Computed properties of Pt3SO5 (R3)

Pt3SO5 was derived from NiO2 (C2/m; itself a constructed crystal) by replacing Ni by Pt, then replacing 16.7% of the O by S in an ordered pattern.

How was it computed?
r2SCAN+D3(BJ): meta-GGA DFT (our DFT code), gave the structure
HSE06+D3(BJ): hybrid DFT (our DFT code), relaxed for itself

Computing times, on virtual CPUs of a shared AMD EPYC server
Method | k-points | One run
r2SCAN+D3(BJ) (our DFT code) | 6×6×6 | 56 s on 1 CPU
r2SCAN+D3(BJ) (VASP) | 6×6×6 | not given
TASK (VASP) | 6×6×6 | not given
HSE06+D3(BJ) (our DFT code) | 3×3×3 | 35 s on 1 CPU
RPA@r2SCAN (VASP) | n/a | not given
One run is the wall time to compute the 9-atom cell from scratch, at fixed geometry with those k-points, plus any analysis of its bands, orbitals and charges, which differs between methods. Semilocal runs correct the energies, forces and stresses of HSE06+D3(BJ) (our DFT code) for a coarse k-mesh, and a single run's time leaves them out. The RPA's time for a cell covers about twenty starts of its program, on the primitive cell and several k-meshes, which count as one run.

Spin-orbit coupling is left out of the properties listed below, though the crystal holds Pt. The formation energy's elemental references include the S8 molecule. HSE06+D3(BJ) (our DFT code): In tests on layered crystals, this functional made a layer's own lattice about 1% too small, and put the layers about 3% too close. The HSE06+D3(BJ) k-mesh is coarse, which can put its gap about 0.05 eV off.

Where are the atoms?
The crystal is trigonal (R3). Its primitive cell in JSON:
{"lattice_angstrom": [[0.0948, -3.1815, -4.3988], [-2.6599, 1.5908, -4.4581], [2.8494, 1.5908, -4.3394]], "species": ["S", "O", "O", "O", "O", "O", "Pt", "Pt", "Pt"], "fractional": [[0.9052, 0.5719, 0.2385], [0.2669, 0.9336, 0.6003], [0.5997, 0.2664, 0.9331], [0.7525, 0.061, 0.4087], [0.0754, 0.4191, 0.7277], [0.3943, 0.742, 0.0858], [0.002, 0.0072, 0.9968], [0.3405, 0.3301, 0.3353], [0.6635, 0.6687, 0.6738]]}

What is known of its stability?
At 0 K, r2SCAN+D3(BJ) finds no imaginary vibration at the zone centre. The RPA's numerical error is about 5 meV per atom in a crystal with a clear gap and 15 in one without, or at times three times that, so it doesn't resolve smaller differences. In RPA@r2SCAN (VASP), at the r2SCAN+D3(BJ) geometry, this crystal's formation energy from the elements is −0.436 eV/atom, and its energy of mixing from PtO2 and PtS2 in the P-3m1 structure is 47.2 meV/atom.

What does the calculation predict?
Band gap (eV): r2SCAN+D3(BJ) gives 1.50, HSE06+D3(BJ) gives 2.72
Formation energy (eV/atom): r2SCAN+D3(BJ) gives −0.519, HSE06+D3(BJ) gives −0.352
Volume per atom (Å³): r2SCAN+D3(BJ) gives 12.86, HSE06+D3(BJ) gives 12.46
Bulk modulus (GPa): HSE06+D3(BJ) gives 85

In r2SCAN+D3(BJ) the gap is indirect; the valence edge is mainly O p and Pt d; the conduction edge is mainly Pt d and O p.